Relaxed surfaces of Cd2STe (I-42d)

Miller indices refer to the conventional cell with roughly a = 6.2 Å, c = 12.4 Å. A slab's termination, or an adsorbate's site, needn't be the most stable one. Unless it was free, the lattice is the bulk crystal's, which may come from another functional.

A (110) slab (12 Cd, 6 S and 6 Te atoms), relaxed in r2SCAN:
24
Lattice="7.5921 0 0 -2.4979 7.1694 0 0 0 25.6945" pbc="T T F"
Te 1.377 7.148 7.038
S 6.305 3.587 7.294
Cd -0.987 5.978 7.829
Cd 4.13 2.587 7.96
Cd 0.047 2.846 9.297
S 2.475 3.634 9.546
Cd 2.35 6.224 9.515
Te 7.497 0.065 9.686
S 3.727 0.044 11.648
Cd 3.628 2.618 11.634
Te 6.281 3.633 11.713
Cd -1.195 6.446 12.034
Cd 2.601 6.446 13.66
S 7.523 0.044 14.047
Te 2.485 3.633 13.981
Cd -0.168 2.618 14.061
Te 3.701 0.065 16.009
S 6.271 3.634 16.148
Cd -1.446 6.224 16.18
Cd 3.843 2.846 16.397
Cd 0.334 2.587 17.734
Cd 2.809 5.978 17.865
S 2.509 3.587 18.401
Te -2.419 7.148 18.657

A (102) slab (20 Cd, 10 S and 10 Te atoms), relaxed in r2SCAN:
40
Lattice="6.219 0 0 0 17.5474 0 0 0 23.4736" pbc="T T F"
Te 3.17 2.164 6.985
Te 3.083 15.269 6.972
S 3.185 6.655 7.403
S 3.094 11.001 7.376
Cd 1.979 4.531 7.753
Cd 1.719 17.522 7.848
Cd 2.09 8.806 7.89
Cd 1.811 13.031 7.985
Cd 4.685 15.34 9.292
Cd 4.533 11.14 9.444
Cd 4.512 2.007 9.464
S 6.089 17.506 9.53
Te 6.105 4.356 9.556
Cd 4.356 6.582 9.645
Te 6.102 8.798 9.575
S 6.083 13.181 9.553
Cd 1.441 0.144 11.572
S 3.03 2.179 11.61
Te 3.021 15.333 11.616
Cd 1.679 4.376 11.737
Cd 1.201 13.15 11.737
S 3.03 6.574 11.863
Cd 1.441 8.608 11.901
Te 3.021 10.967 11.857
Cd 4.356 2.171 13.828
Te 6.105 4.396 13.917
S 6.089 8.793 13.943
S 6.083 13.119 13.92
Te 6.102 17.502 13.898
Cd 4.512 6.745 14.009
Cd 4.533 15.16 14.029
Cd 4.685 10.96 14.182
Cd 1.811 13.269 15.489
Cd 1.719 8.777 15.626
Cd 2.09 17.494 15.584
Cd 1.979 4.221 15.721
S 3.185 2.098 16.07
S 3.094 15.299 16.098
Te 3.17 6.589 16.488
Te 3.083 11.031 16.501

A (001) slab (12 Cd, 6 S and 6 Te atoms), relaxed in r2SCAN:
24
Lattice="6.219 0 0 0 6.219 0 0 0 32.9465" pbc="T T F"
Te 3.337 2.872 8.524
Cd 1.581 4.82 8.523
S 6.058 0.154 8.831
Cd 1.389 1.617 10.267
Cd 4.788 4.649 10.267
S 0.005 3.14 11.806
Te 3.076 6.212 11.867
Cd 4.698 1.781 13.352
Cd 1.515 4.439 13.41
S 3.113 3.1 14.905
Te 6.203 0.008 14.953
Cd 1.801 1.555 16.473
Cd 4.403 4.664 16.473
S 3.113 0.01 18.041
Te 6.203 3.101 17.993
Cd 1.515 4.89 19.536
Cd 4.698 1.329 19.595
Te 3.076 3.116 21.08
S 0.005 6.188 21.14
Cd 1.389 1.492 22.68
Cd 4.788 4.68 22.68
S 6.058 2.955 24.116
Te 3.337 0.238 24.422
Cd 1.581 4.508 24.423

A (103) slab (24 Cd, 12 S and 12 Te atoms), relaxed in r2SCAN with the first 18 atoms held:
48
Lattice="11.6186 0 0 3.3288 11.9843 0 0 0 24.6942" pbc="T T F"
Cd 3.333 4.15 10.628
Cd 4.998 10.143 10.628
Te 4.929 1.858 11.058
Te 6.593 7.85 11.058
Cd 7.599 2.73 11.362
Cd 9.264 8.722 11.362
S 9.074 0.707 11.917
S 10.738 6.699 11.917
Cd 11.502 1.411 12.347
Cd 13.166 7.403 12.347
S 3.264 5.548 12.777
S 4.929 11.54 12.777
Cd 3.906 0.529 13.332
Cd 5.571 6.521 13.332
Te 7.409 4.396 13.636
Te 9.074 10.389 13.636
Cd 9.959 5.537 14.066
Cd 11.623 11.529 14.066
Te 11.194 5.973 7.259
Te 9.909 0.601 7.378
Cd 10.191 3.323 7.677
S 4.025 5.106 8.402
Cd 2.054 6.641 8.415
Cd 0.801 0.825 8.52
S 5.855 11.091 8.457
S 8.176 4.159 9.341
Cd 6.216 5.749 9.301
S 9.969 10.054 9.323
Cd 8.083 11.61 9.389
Cd 12.158 11.234 9.751
Cd 10.359 5.395 9.875
Te 13.977 8.948 10.065
Te 12.326 3.077 10.221
Te 11.607 3.24 14.494
Te 13.3 9.158 14.624
Cd 2.833 4.24 14.808
Cd 4.435 10.152 14.95
Cd 8.176 8.365 15.342
S 4.065 2.058 15.35
Cd 6.532 2.425 15.358
S 5.737 8.027 15.365
Cd 10.425 1.332 16.211
S 9.832 6.762 16.249
S 8.056 0.748 16.285
Cd 12.304 7.047 16.265
Cd 1.951 2.396 17.056
Te 4.188 11.864 17.342
Te 2.461 5.185 17.426
